Relaxed structures: W3B2

In W3B2, one B atom in 12 was replaced by C, P or Ga. All runs used one cell of 30 atoms, in which the atoms and the lattice relaxed.

W3B2 (P4/mbm), relaxed in PBEsol (our DFT code):
{"group": "P4/mbm", "cell": {"a": 6.018, "c": 3.139}, "sites": [["B", "4g", 0.1183, 0.3817, 0], ["W", "2a", 0, 0, 0], ["W", "4h", 0.1688, 0.6688, 0.5]]}

W3B2 (P4/mbm), relaxed in SG4 (VASP):
{"group": "P4/mbm", "cell": {"a": 6.022, "c": 3.143}, "sites": [["B", "4g", 0.1185, 0.3815, 0], ["W", "2a", 0, 0, 0], ["W", "4h", 0.1686, 0.6686, 0.5]]}

W3B2 (P4/mbm), relaxed in HSE06 (our DFT code):
{"group": "P4/mbm", "cell": {"a": 6.013, "c": 3.153}, "sites": [["B", "4g", 0.1171, 0.3829, 0], ["W", "2a", 0, 0, 0], ["W", "4h", 0.1693, 0.6693, 0.5]]}

C substituting for B in W3B2 (P4/mbm), 1 in 12, relaxed in r2SCAN (our DFT code):
{"group": "Amm2", "cell": {"a": 9.421, "b": 8.51, "c": 8.574}, "sites": [["B", "2a", 0, 0, 0.1357], ["B", "4c", 0.3333, 0, 0.8818], ["B", "4c", 0.3341, 0, 0.1186], ["B", "4d", 0, 0.1185, 0.4999], ["B", "8f", 0.3329, 0.1215, 0.5002], ["C", "2a", 0, 0, 0.8619], ["W", "2b", 0.5, 0, 0.3318], ["W", "2b", 0.5, 0, 0.6676], ["W", "4c", 0.1674, 0, 0.335], ["W", "4c", 0.1678, 0, 0.6655], ["W", "4d", 0, 0.2478, 0.7506], ["W", "4e", 0.5, 0.1687, 0.9998], ["W", "8f", 0.1631, 0.1635, 0.0001], ["W", "8f", 0.3319, 0.2497, 0.2499]]}

C substituting for B in W3B2 (P4/mbm), 1 in 12, relaxed in PBEsol (our DFT code):
{"group": "Amm2", "cell": {"a": 9.37, "b": 8.495, "c": 8.554}, "sites": [["B", "2a", 0, 0, 0.136], ["B", "4c", 0.3334, 0, 0.8804], ["B", "4c", 0.3339, 0, 0.1199], ["B", "4d", 0, 0.1199, 0.5], ["B", "8f", 0.3328, 0.1228, 0.5003], ["C", "2a", 0, 0, 0.8615], ["W", "2b", 0.5, 0, 0.3324], ["W", "2b", 0.5, 0, 0.6672], ["W", "4c", 0.1674, 0, 0.3355], ["W", "4c", 0.1676, 0, 0.6658], ["W", "4d", 0, 0.2479, 0.7505], ["W", "4e", 0.5, 0.1681, 0.9997], ["W", "8f", 0.1629, 0.1629, 0.9998], ["W", "8f", 0.3319, 0.2497, 0.2498]]}

C substituting for B in W3B2 (P4/mbm), 1 in 12, relaxed in SG4 (VASP):
{"group": "Amm2", "cell": {"a": 9.379, "b": 8.502, "c": 8.558}, "sites": [["B", "2a", 0, 0, 0.1359], ["B", "4c", 0.3334, 0, 0.8803], ["B", "4c", 0.3339, 0, 0.1199], ["B", "4d", 0, 0.12, 0.5], ["B", "8f", 0.3328, 0.1229, 0.5003], ["C", "2a", 0, 0, 0.8618], ["W", "2b", 0.5, 0, 0.3326], ["W", "2b", 0.5, 0, 0.6671], ["W", "4c", 0.1674, 0, 0.3355], ["W", "4c", 0.1676, 0, 0.6657], ["W", "4d", 0, 0.2479, 0.7505], ["W", "4e", 0.5, 0.1679, 0.9997], ["W", "8f", 0.1629, 0.1628, 0.9998], ["W", "8f", 0.3319, 0.2497, 0.2498]]}

C substituting for B in W3B2 (P4/mbm), 1 in 12, relaxed in HSE06 (our DFT code):
{"group": "Amm2", "cell": {"a": 9.415, "b": 8.484, "c": 8.543}, "sites": [["B", "2a", 0, 0, 0.1359], ["B", "4c", 0.3334, 0, 0.8819], ["B", "4c", 0.3342, 0, 0.1183], ["B", "4d", 0, 0.1183, 0.5], ["B", "8f", 0.3328, 0.1217, 0.5003], ["C", "2a", 0, 0, 0.8624], ["W", "2b", 0.5, 0, 0.3317], ["W", "2b", 0.5, 0, 0.6678], ["W", "4c", 0.1675, 0, 0.3349], ["W", "4c", 0.1677, 0, 0.666], ["W", "4d", 0, 0.2476, 0.7506], ["W", "4e", 0.5, 0.169, 0.9996], ["W", "8f", 0.1627, 0.163, 0.9998], ["W", "8f", 0.3318, 0.2496, 0.2498]]}

P substituting for B in W3B2 (P4/mbm), 1 in 12, relaxed in r2SCAN (our DFT code):
{"group": "Amm2", "cell": {"a": 9.515, "b": 8.537, "c": 8.634}, "sites": [["B", "2a", 0, 0, 0.1312], ["B", "4c", 0.3342, 0, 0.1192], ["B", "4c", 0.335, 0, 0.8823], ["B", "4d", 0, 0.1166, 0.4993], ["B", "8f", 0.3362, 0.1197, 0.4977], ["P", "2a", 0, 0, 0.8758], ["W", "2b", 0.5, 0, 0.3303], ["W", "2b", 0.5, 0, 0.665], ["W", "4c", 0.1693, 0, 0.3321], ["W", "4c", 0.1754, 0, 0.6575], ["W", "4d", 0, 0.2477, 0.2493], ["W", "4e", 0.5, 0.1679, 0.0011], ["W", "8f", 0.1724, 0.1719, 0.0055], ["W", "8f", 0.3351, 0.2492, 0.7508]]}

P substituting for B in W3B2 (P4/mbm), 1 in 12, relaxed in PBEsol (our DFT code):
{"group": "Amm2", "cell": {"a": 9.464, "b": 8.52, "c": 8.616}, "sites": [["B", "2a", 0, 0, 0.1318], ["B", "4c", 0.3342, 0, 0.1207], ["B", "4c", 0.3349, 0, 0.8805], ["B", "4d", 0, 0.1178, 0.4992], ["B", "8f", 0.3364, 0.121, 0.4978], ["P", "2a", 0, 0, 0.8752], ["W", "2b", 0.5, 0, 0.3311], ["W", "2b", 0.5, 0, 0.6646], ["W", "4c", 0.1694, 0, 0.3325], ["W", "4c", 0.1751, 0, 0.6572], ["W", "4d", 0, 0.2475, 0.2493], ["W", "4e", 0.5, 0.167, 0.0011], ["W", "8f", 0.1725, 0.1715, 0.0055], ["W", "8f", 0.3353, 0.2491, 0.7508]]}

P substituting for B in W3B2 (P4/mbm), 1 in 12, relaxed in SG4 (VASP):
{"group": "Amm2", "cell": {"a": 9.476, "b": 8.525, "c": 8.62}, "sites": [["B", "2a", 0, 0, 0.1317], ["B", "4c", 0.3342, 0, 0.1207], ["B", "4c", 0.3349, 0, 0.8806], ["B", "4d", 0, 0.1178, 0.4993], ["B", "8f", 0.3363, 0.1211, 0.4978], ["P", "2a", 0, 0, 0.8751], ["W", "2b", 0.5, 0, 0.3312], ["W", "2b", 0.5, 0, 0.6645], ["W", "4c", 0.1694, 0, 0.3326], ["W", "4c", 0.1752, 0, 0.6573], ["W", "4d", 0, 0.2475, 0.2493], ["W", "4e", 0.5, 0.1671, 0.001], ["W", "8f", 0.1723, 0.1714, 0.0054], ["W", "8f", 0.3353, 0.2492, 0.7508]]}

P substituting for B in W3B2 (P4/mbm), 1 in 12, relaxed in HSE06 (our DFT code):
{"group": "Amm2", "cell": {"a": 9.509, "b": 8.511, "c": 8.606}, "sites": [["B", "2a", 0, 0, 0.1317], ["B", "4c", 0.3341, 0, 0.1193], ["B", "4c", 0.3351, 0, 0.8822], ["B", "4d", 0, 0.1166, 0.4996], ["B", "8f", 0.3362, 0.12, 0.4976], ["P", "2a", 0, 0, 0.8752], ["W", "2b", 0.5, 0, 0.3301], ["W", "2b", 0.5, 0, 0.6645], ["W", "4c", 0.1693, 0, 0.3323], ["W", "4c", 0.1761, 0, 0.6576], ["W", "4d", 0, 0.2478, 0.2493], ["W", "4e", 0.5, 0.168, 0.0009], ["W", "8f", 0.1724, 0.1717, 0.0057], ["W", "8f", 0.335, 0.2493, 0.7506]]}

Ga substituting for B in W3B2 (P4/mbm), 1 in 12, relaxed in r2SCAN (our DFT code):
{"group": "Amm2", "cell": {"a": 9.528, "b": 8.598, "c": 8.638}, "sites": [["B", "2a", 0, 0, 0.1297], ["B", "4c", 0.3337, 0, 0.1182], ["B", "4c", 0.3339, 0, 0.8827], ["B", "4d", 0, 0.1176, 0.4993], ["B", "8f", 0.3372, 0.1179, 0.4981], ["Ga", "2a", 0, 0, 0.8785], ["W", "2b", 0.5, 0, 0.3306], ["W", "2b", 0.5, 0, 0.6681], ["W", "4c", 0.169, 0, 0.3303], ["W", "4c", 0.1745, 0, 0.6564], ["W", "4d", 0, 0.2418, 0.2469], ["W", "4e", 0.5, 0.1679, 0.0024], ["W", "8f", 0.1756, 0.1785, 0.0057], ["W", "8f", 0.336, 0.2486, 0.7515]]}

Ga substituting for B in W3B2 (P4/mbm), 1 in 12, relaxed in PBEsol (our DFT code):
{"group": "Amm2", "cell": {"a": 9.482, "b": 8.575, "c": 8.615}, "sites": [["B", "2a", 0, 0, 0.13], ["B", "4c", 0.3336, 0, 0.1193], ["B", "4c", 0.3337, 0, 0.8815], ["B", "4d", 0, 0.1185, 0.4992], ["B", "8f", 0.3375, 0.1188, 0.498], ["Ga", "2a", 0, 0, 0.878], ["W", "2b", 0.5, 0, 0.331], ["W", "2b", 0.5, 0, 0.6675], ["W", "4c", 0.1693, 0, 0.3303], ["W", "4c", 0.1747, 0, 0.6559], ["W", "4d", 0, 0.2417, 0.247], ["W", "4e", 0.5, 0.167, 0.0025], ["W", "8f", 0.1758, 0.1783, 0.0059], ["W", "8f", 0.3363, 0.2486, 0.7516]]}

Ga substituting for B in W3B2 (P4/mbm), 1 in 12, relaxed in SG4 (VASP):
{"group": "Amm2", "cell": {"a": 9.494, "b": 8.581, "c": 8.62}, "sites": [["B", "2a", 0, 0, 0.1299], ["B", "4c", 0.3337, 0, 0.1194], ["B", "4c", 0.3337, 0, 0.8814], ["B", "4d", 0, 0.1186, 0.4993], ["B", "8f", 0.3375, 0.119, 0.498], ["Ga", "2a", 0, 0, 0.8781], ["W", "2b", 0.5, 0, 0.3311], ["W", "2b", 0.5, 0, 0.6673], ["W", "4c", 0.1692, 0, 0.3304], ["W", "4c", 0.1747, 0, 0.6559], ["W", "4d", 0, 0.2417, 0.247], ["W", "4e", 0.5, 0.167, 0.0025], ["W", "8f", 0.1758, 0.1782, 0.0058], ["W", "8f", 0.3363, 0.2486, 0.7516]]}

Ga substituting for B in W3B2 (P4/mbm), 1 in 12, relaxed in HSE06 (our DFT code):
{"group": "Amm2", "cell": {"a": 9.52, "b": 8.574, "c": 8.607}, "sites": [["B", "2a", 0, 0, 0.1299], ["B", "4c", 0.3336, 0, 0.1182], ["B", "4c", 0.3342, 0, 0.8827], ["B", "4d", 0, 0.1177, 0.4994], ["B", "8f", 0.3371, 0.118, 0.4981], ["Ga", "2a", 0, 0, 0.8782], ["W", "2b", 0.5, 0, 0.3304], ["W", "2b", 0.5, 0, 0.668], ["W", "4c", 0.1688, 0, 0.3302], ["W", "4c", 0.1749, 0, 0.6563], ["W", "4d", 0, 0.2414, 0.2467], ["W", "4e", 0.5, 0.1682, 0.0027], ["W", "8f", 0.1757, 0.1786, 0.0058], ["W", "8f", 0.336, 0.2486, 0.7514]]}
